Relaxed point defects in Ni4B3 (C2/c)

Each is one defect in a periodic cell, named by the atoms that it adds and removes. Nearby atoms may have rearranged, and its site needn't be the most stable one. Unless it was free, the lattice is the bulk crystal's, which may come from another functional.

One interstitial He atom (B36HeNi48), relaxed in r2SCAN with the lattice free:
85
Lattice="4.8015 2.4455 -7.6271 0.0017 9.7739 -0.0016 9.4338 -2.4418 0.1363" pbc="T T T"
Ni 5.081 6.109 -7.608
Ni 11.412 1.242 -7.483
Ni 7.65 6.096 -7.549
Ni 10.809 8.556 -7.507
B 6.369 4.484 -7.156
B 6.376 9.409 -7.153
B 9.528 2.081 -7.099
B 12.643 4.556 -7.069
B 9.513 6.965 -7.076
B 12.686 9.419 -7.019
Ni 6.338 2.725 -6.045
Ni 9.466 5.218 -5.968
Ni 6.286 7.713 -6.019
Ni 9.419 10.121 -5.96
Ni 12.373 2.938 -5.914
Ni 12.578 7.638 -5.928
B 4.388 1.873 -5.714
He 4.39 4.083 -5.701
B 7.567 4.422 -5.723
B 4.387 6.937 -5.707
B 7.536 9.357 -5.668
B 10.654 1.973 -5.569
B 10.664 6.921 -5.608
Ni 5.841 5.38 -5.366
Ni 5.631 10.079 -5.362
Ni 8.776 2.784 -5.328
Ni 11.921 5.269 -5.264
Ni 8.757 7.666 -5.31
Ni 11.871 0.284 -5.24
B 5.523 2.089 -4.266
B 8.69 4.531 -4.2
B 5.568 6.995 -4.214
B 8.688 9.402 -4.193
B 11.838 2.044 -4.12
B 11.836 6.966 -4.14
Ni 3.674 1.219 -3.807
Ni 7.397 1.226 -3.773
Ni 6.801 3.684 -3.801
Ni 3.693 6.106 -3.801
Ni 4.263 8.541 -3.783
Ni 9.953 1.231 -3.673
Ni 10.559 3.654 -3.721
Ni 7.425 6.114 -3.666
Ni 9.967 6.113 -3.688
Ni 10.54 8.537 -3.694
Ni 6.818 8.569 -3.725
Ni 4.235 3.643 -3.629
B 5.526 0.381 -3.306
B 2.378 2.802 -3.325
B 8.665 2.826 -3.274
B 5.54 5.258 -3.304
B 2.394 7.692 -3.348
B 8.67 7.702 -3.246
Ni 8.594 -0.324 -2.153
Ni 5.462 2.098 -2.187
Ni 2.309 4.543 -2.197
Ni 5.456 6.975 -2.161
Ni 2.336 9.427 -2.228
Ni 8.593 4.529 -2.137
B 6.709 0.434 -1.851
B 3.563 7.742 -1.869
B 3.55 2.86 -1.825
B 9.849 2.867 -1.8
B 6.699 5.311 -1.803
B 9.856 7.736 -1.818
Ni 1.653 2.097 -1.577
Ni 1.654 6.983 -1.585
Ni 4.829 -0.368 -1.53
Ni 7.961 2.093 -1.498
Ni 4.802 4.57 -1.49
Ni 7.943 6.979 -1.466
B 1.597 0.35 -0.468
B 4.736 2.824 -0.401
B 1.58 5.255 -0.445
B 7.879 5.263 -0.353
B 4.747 7.702 -0.39
B 7.871 0.375 -0.348
Ni 9.17 -1.249 -0.015
Ni 3.453 1.224 0.008
Ni 5.987 1.226 0.01
Ni 3.445 6.117 0.04
Ni 0.304 8.545 0.003
Ni 2.871 8.534 0.023
Ni 6.588 3.683 0.067
Ni 9.147 3.657 0.118
